Relaxed surfaces of Ag6Ge6AsSb5Se18 (P1)

Miller indices refer to the conventional cell with roughly a = 11.9 Å, b = 11.9 Å, c = 8.5 Å, alpha = 90.0°, beta = 114.4°, gamma = 120.0°. A slab's termination, or an adsorbate's site, needn't be the most stable one. Unless it was free, the lattice is the bulk crystal's, which may come from another functional.

A (01-1) slab (12 Ag, 2 As, 12 Ge, 10 Sb and 36 Se atoms), relaxed in r2SCAN with the first 24 atoms held:
72
Lattice="11.4368 0 0 -2.518 11.5831 0 0 0 27.2605" pbc="T T F"
Se 0.869 9.802 11.796
Se 2.631 2.44 11.981
Se 1.97 6.323 11.951
Ag 4.723 0.703 12.119
Sb 4.023 4.663 12.099
Ge 3.126 8.602 12.105
Se 6.43 7.176 12.569
Ag 9.244 1.719 12.916
Se 7.1 3.399 12.894
As 7.547 9.354 12.972
Se 5.608 10.869 13.024
Ge 8.424 5.608 13.139
Se -0.33 3.464 14.121
Se -1.156 7.73 14.254
Se -1.782 11.568 14.251
Ge 1.911 2.241 14.446
Ag 0.912 5.98 14.395
Sb 0.263 9.926 14.398
Se 5.25 0.723 14.84
Ag 5.54 6.981 15.229
Se 3.356 8.608 15.2
Sb 6.413 3.057 15.408
Se 4.279 4.617 15.364
Ge 4.722 10.77 15.446
Se 7.661 3.54 7.396
Se 6.21 10.715 7.392
Se 7.063 7.221 7.583
Sb 9.087 5.606 7.741
Ag 9.283 1.616 7.909
Ge 8.234 9.407 7.896
Se 1.763 0.215 8.531
Se 0.852 4.297 8.499
Se 0.09 7.907 8.553
Ge 2.021 6.457 9.039
Sb 1.245 10.191 9.006
Ag 2.823 2.533 9.058
Se 4.76 4.414 9.567
Se 5.837 0.989 9.703
Se 3.978 8.69 9.708
Ag 5.956 6.848 9.94
Sb 5.365 10.913 9.945
Ge 6.994 3.236 9.975
Se 10.286 1.692 10.401
Se 9.236 5.544 10.558
Se 8.383 9.587 10.581
Ge 0.847 0.168 10.902
Sb -0.035 3.998 10.956
Ag -1.092 7.818 11.413
Se 8.403 5.384 16.445
Se 7.211 8.843 16.439
Se 9.028 1.463 16.463
Ag 8.581 11.273 16.7
Sb 10.435 3.634 16.841
Se 1.383 6.055 17.044
Ge 9.475 7.698 16.997
Se 0.357 9.966 17.288
Se 1.871 2.329 17.353
Ag 4.105 0.714 17.452
Ge 3.297 4.472 17.733
Sb 2.573 8.357 17.697
Ag 6.476 5.155 18.187
Se 5.859 2.547 18.33
Se 4.33 10.724 18.464
Ge 8.004 1.386 18.829
Sb 6.301 9.056 18.935
Se 4.886 6.935 19.092
Ag -0.259 5.893 19.172
Se -2.471 11.474 19.35
Se 9.522 7.831 19.64
As 1.114 2.058 19.691
Ge -0.541 9.863 19.736
Se 10.599 3.422 19.806

A (01-1) slab (12 Ag, 2 As, 12 Ge, 10 Sb and 36 Se atoms), relaxed in r2SCAN with the first 24 atoms held:
72
Lattice="11.4368 0 0 -2.518 11.5831 0 0 0 27.2544" pbc="T T F"
Se -0.33 3.464 11.809
Se -1.156 7.73 11.941
Se -1.782 11.568 11.938
Ge 1.911 2.241 12.133
Ag 0.912 5.98 12.082
Sb 0.263 9.926 12.085
Se 5.25 0.723 12.528
Ag 5.54 6.981 12.917
Se 3.356 8.608 12.887
Sb 6.413 3.057 13.096
Se 4.279 4.617 13.052
Ge 4.722 10.77 13.133
Se 7.381 8.74 14.121
Se 9.099 1.38 14.25
Se 8.466 5.272 14.271
Sb 10.503 3.597 14.403
Ge 9.64 7.545 14.418
Ag 8.667 11.217 14.406
Se 1.418 6.012 14.842
Ag 4.309 0.698 15.208
Se 2.07 2.274 15.253
Se 0.552 9.918 15.33
Sb 2.652 8.314 15.396
Ge 3.408 4.495 15.463
Se 4.966 4.398 7.399
Se 3.926 8.804 7.381
Se 5.883 0.911 7.596
Sb 5.367 10.86 7.72
Ge 7.049 3.133 7.819
Ag 5.536 6.872 7.934
Se 9.513 5.501 8.492
Se 10.325 1.591 8.57
Se 8.495 9.537 8.6
Sb 0.058 3.872 9.006
Ag -0.884 7.81 9.043
Ge 0.801 0.127 9.116
Se 1.008 9.685 9.541
Se 2.77 2.363 9.743
Se 2.103 6.251 9.688
Ag 4.772 0.535 9.925
Sb 4.151 4.601 9.959
Ge 3.237 8.508 9.955
Se 6.577 7.049 10.403
Se 7.22 3.313 10.477
Se 5.594 10.717 10.552
Ge 8.586 5.466 10.846
As 7.584 9.236 10.811
Ag 9.115 1.483 11.338
Se 5.96 2.549 16.359
Se 4.628 10.64 16.39
Se 5.285 6.713 16.457
Ag 7.392 4.986 16.705
Sb 6.674 8.901 16.801
Ge 8.212 1.37 16.956
Se -2.315 11.43 17.067
Se 10.665 3.544 17.34
Se 9.619 7.671 17.341
Ag 0.325 5.97 17.445
As 1.278 2.03 17.54
Ge -0.365 9.821 17.72
Ag 2.761 10.426 18.221
Se 2.115 7.819 18.33
Se 3.048 4.391 18.429
Ge 4.238 6.612 18.828
Sb 4.999 2.731 18.887
Se 3.622 0.614 19.036
Ag 7.44 11.132 19.103
Se 7.789 5.028 19.331
Se 8.237 1.432 19.588
Ge 9.673 3.398 19.779
Sb 8.865 7.36 19.842
Se 6.726 8.744 19.843

A (1-20) slab (12 Ag, 2 As, 12 Ge, 10 Sb and 36 Se atoms), relaxed in r2SCAN with the first 36 atoms held:
72
Lattice="8.5502 0 0 -1.2204 18.0946 0 0 0 26.0703" pbc="T T F"
Sb 5.211 0.469 10.942
Sb 1.952 6.506 10.935
Sb 7.234 12.514 10.936
Se 2.016 3.867 11.003
Se 7.267 9.888 10.987
Se 4.029 15.921 11.001
Se 2.953 9.737 11.17
Se -0.323 15.81 11.247
Ag 0.821 0.436 11.346
Se 6.22 3.719 11.283
Ag 6.099 6.44 11.333
Ag 2.859 12.466 11.372
Se 3.252 0.894 12.693
Se -0.02 6.923 12.682
Se 5.261 12.927 12.693
Ge 3.629 3.426 12.944
Ge 0.36 9.46 12.89
Ge 5.645 15.462 12.933
Ge 4.644 9.461 13.126
Ge 7.929 3.441 13.204
Ge 1.377 15.594 13.16
Se 4.25 6.928 13.406
Se 1.004 13.051 13.442
Se 7.6 0.878 13.484
Ag 5.113 0.425 14.74
Ag 1.837 6.396 14.737
Ag 7.173 12.497 14.748
Se 1.92 3.687 14.84
Se 7.244 9.776 14.829
Se 3.956 15.798 14.84
Se 6.287 3.898 15.109
Se 3.032 9.946 15.063
Se -0.251 16.103 15.097
As 0.805 0.464 15.186
Sb 6.226 6.54 15.158
Sb 2.985 12.586 15.17
Ge 1.393 0.557 7.621
Se 5.984 4.262 7.636
Ge 6.683 6.68 7.632
Ge 3.48 12.569 7.642
Se -0.506 16.229 7.591
Se 2.9 10.108 7.679
Se 3.775 0.794 8.744
Se 0.508 6.834 8.73
Se 5.818 12.834 8.731
Se 7.997 0.983 9.146
Se 4.735 7.131 9.172
Se 1.499 12.986 9.16
Ag 6.007 15.484 9.239
Ag 3.989 3.447 9.257
Sb 7.933 3.619 9.269
Ag 0.718 9.478 9.251
As 4.578 9.58 9.33
Sb 1.416 15.627 9.254
Ag 8.271 3.452 16.849
Sb 3.65 3.579 16.835
Ag 5.011 9.501 16.826
Sb 0.428 9.63 16.822
Ag 1.71 15.57 16.845
Sb 5.695 15.651 16.834
Se 3.693 0.951 16.916
Se 0.474 6.999 16.927
Se 5.769 13.019 16.929
Se 8.056 0.773 17.238
Se 4.773 6.853 17.353
Se 1.514 12.914 17.359
Ge 5.648 0.569 18.406
Se 1.737 4.167 18.511
Ge 2.403 6.595 18.479
Se 7.055 10.199 18.494
Ge -0.846 12.629 18.486
Se 3.772 16.247 18.502

A (-332) slab (24 Ag, 4 As, 24 Ge, 20 Sb and 72 Se atoms), relaxed in r2SCAN with the first 43 atoms held:
144
Lattice="11.8817 0 0 -1.3447 26.7688 0 0 0 25.9231" pbc="T T F"
Se 1.947 8.161 10.749
Se 5.448 17.051 10.714
Se 9.084 25.925 10.707
Se 0.95 26.172 10.727
Se 5.885 8.348 10.766
Se 10.174 8.516 10.791
Se 9.383 17.287 10.815
Ag 1.983 3.882 12.958
Se 8.065 5.558 13.046
Ag 5.536 12.74 12.986
Se -0.305 14.486 13.029
Ag 9.048 21.679 12.965
Se 3.197 23.439 13.031
Sb 6.062 3.807 13.138
Ge 1.578 12.736 13.147
Sb 9.577 12.724 13.131
Sb 1.194 21.669 13.126
Ge 9.968 3.833 13.195
Ge 5.093 21.703 13.177
Ge 5.976 8.337 13.332
As 9.986 8.499 13.264
Sb 1.584 17.302 13.325
Ge 1.021 26.225 13.326
Sb 5.107 26.211 13.342
Ag 9.104 26.415 13.342
Se -0.067 5.602 13.397
Ag 2.088 8.58 13.383
Se 3.471 14.465 13.402
Ge 9.426 17.314 13.401
Ag 5.613 17.471 13.359
Se 6.994 23.418 13.391
Se 4.059 5.492 13.508
Se 7.57 14.395 13.524
Se -0.798 23.344 13.485
Se 4.364 1.044 13.597
Se 0.734 1.44 13.552
Se 8 9.918 13.59
Se -0.134 10.164 13.61
Se 4.329 10.315 13.576
Se -0.482 18.922 13.631
Se 3.456 19.109 13.648
Se 8.298 1.279 13.698
Se 7.745 19.277 13.674
Se 8.329 1.396 7.244
Se 3.487 19.177 7.271
Se -0.046 10.392 7.541
Sb 1.385 17.561 7.469
Sb 4.928 26.518 7.479
Se 4.297 1.453 7.562
Sb 9.982 4.413 7.65
Se -0.602 19.273 7.567
Sb 5.131 22.113 7.591
Se 0.1 1.539 7.652
Ge 6.003 4.493 7.651
Se 3.665 10.438 7.713
Ge 9.585 13.227 7.663
Se 3.44 14.973 7.74
Se 7.132 19.308 7.732
Ge 1.111 22.303 7.667
Se 7.043 23.971 7.673
Se -0.021 6.219 7.833
Se 4.39 6.413 7.759
Se 7.775 10.344 7.785
As 1.65 13.242 7.804
Se 8.036 15.276 7.775
Ge 8.811 26.584 7.78
Ge 1.831 8.769 7.888
Ge 5.3 17.569 7.874
Ag 9.293 17.652 7.908
Se -0.46 24.319 7.945
Ag 0.902 26.688 7.859
Sb 9.777 8.801 7.97
Se -0.246 14.756 8.003
Se 3.151 23.794 7.987
Ag 2.252 5.021 8.13
Se 7.992 6.036 8.062
Ag 5.802 13.945 8.068
Ag 9.292 22.805 8.194
Ag 7.986 2.039 9.946
Ag 3.097 19.9 9.928
Ge 4.247 1.829 10.106
Se 5.924 3.716 10.086
Se 9.452 12.727 10.132
Se 1.723 17.385 10.074
Ge -0.581 19.656 10.104
Se 1.058 21.594 10.056
Se 5.315 26.307 10.095
Sb 0.174 1.873 10.249
Se 2.258 3.463 10.239
Se 10.061 3.671 10.198
Sb 3.722 10.817 10.226
Ge 7.726 10.825 10.231
Ag -0.367 11.029 10.198
Se 1.742 12.68 10.215
Se 5.213 21.531 10.166
Ge 6.965 24.33 10.222
Se 5.756 12.485 10.255
Ge 3.385 15.427 10.282
Sb 7.197 19.696 10.307
Se 9.299 21.286 10.274
Sb 4.098 6.491 10.442
As -0.761 24.469 10.445
Ge -0.043 6.516 10.488
Sb 7.616 15.361 10.519
Ag 8.016 6.619 10.642
Ag -0.398 15.47 10.581
Ag 3.107 24.378 10.583
Ag 7.657 6.506 15.634
Se 1.721 12.232 15.604
Se 5.222 21.21 15.616
Se 10.122 3.48 15.703
Ag 7.647 11.414 15.708
Ag -0.691 15.163 15.735
Ag 4.12 2.502 15.766
Se 1.978 7.728 15.84
Se 9.984 12.698 15.814
Se 5.453 16.545 15.827
Ag -0.788 20.455 15.786
Se 1.581 21.551 15.798
Ag 2.667 24.037 15.757
Se 8.973 25.344 15.788
Se 6.416 3.832 15.857
Se 9.931 7.815 15.877
Se 1.52 16.629 15.889
Se 5.001 25.321 15.926
Sb -0.038 6.072 15.995
Sb 3.51 14.791 15.985
Sb 7.035 23.472 15.975
Ge 8.165 2.154 16.053
Ge -0.244 10.76 16.072
As 7.623 19.024 16.147
Ge 3.308 19.689 16.089
Ge -0.836 23.881 16.129
Sb 0.503 1.317 16.217
Ge 3.926 6.155 16.178
Sb 4.062 10.312 16.215
Ge 7.443 15.061 16.156
Se 9.065 16.969 16.404
Se 0.734 25.773 16.37
Se 5.584 7.945 16.495
Se 5.565 12.241 16.841
Se 8.906 20.81 16.932
Se 2.019 3.135 16.971
Ag 7.02 26.669 17.035

A (001) slab (12 Ag, 2 As, 12 Ge, 10 Sb and 36 Se atoms), relaxed in r2SCAN with the first 36 atoms held:
72
Lattice="11.8527 0 0 5.8983 10.282 0 0 0 27.2369" pbc="T T F"
Se 11.517 1.422 10.941
Se 5.582 4.836 10.979
Se 11.487 8.258 10.965
Se 7.737 1.752 11.13
Se 13.643 5.143 11.184
Se 7.719 8.564 11.152
Se 3.901 1.628 11.308
Se 9.802 5.045 11.266
Se 15.733 8.48 11.283
Ag 13.542 9.61 12.345
Ag 1.719 2.715 12.414
Ag 7.628 6.138 12.39
Sb 9.759 2.718 12.484
Ge 5.841 2.788 12.514
Sb 3.83 6.136 12.505
Ge 11.704 6.207 12.505
Sb 9.74 9.557 12.506
Ge 5.811 9.657 12.483
Se 6.315 0.002 14.723
Se 12.269 3.355 14.776
Se 6.374 6.918 14.796
Se 10.083 0.291 14.924
Se 4.183 3.757 14.937
Se 9.987 7.191 14.921
Se 2.081 0.078 15.119
Se 8.01 3.642 15.072
Se 13.881 7.055 15.081
Ag 4.242 1.305 16.123
Ag 10.198 4.745 16.135
As 8.077 8.121 16.14
Ag 16.089 8.143 16.15
Sb 8.067 1.288 16.274
Ge 11.996 1.294 16.313
Sb 13.996 4.71 16.295
Ge 6.104 4.819 16.304
Ge 11.943 8.242 16.274
Se 12.126 6.187 7.126
Se 6.31 2.826 7.192
Se 1.783 2.894 7.184
Se 9.94 3.255 7.23
Se 7.766 6.208 7.22
Se 4.107 6.632 7.186
Se 6.226 9.557 7.173
Se 13.686 9.76 7.164
Se 10.053 10.113 7.201
Ag 4.065 4.065 7.734
Ag 9.961 7.546 7.739
Ag 10.044 0.687 7.769
As 7.989 4.097 8.423
Sb 2.068 0.672 8.515
Sb 13.893 7.529 8.489
Ge 6.101 0.708 8.582
Ge 11.916 4.136 8.579
Ge 6.034 7.468 8.596
Se 5.266 8.566 18.728
Se 5.276 1.753 18.75
Se 11.207 5.17 18.75
Se 1.631 2.269 19.01
Se 7.568 5.721 18.955
Se 13.468 9.124 18.954
Ag 7.462 9.94 19.037
Ag 7.485 3.115 19.099
Ag 13.419 6.523 19.113
Se 9.808 8.785 19.127
Se 9.83 1.938 19.256
Se 3.904 5.346 19.285
Sb 3.667 3.024 20.443
Ge 11.636 3.282 20.42
Sb 9.595 6.522 20.378
Ge 5.732 6.694 20.404
Sb 15.525 9.879 20.376
Ge 11.575 10.1 20.361
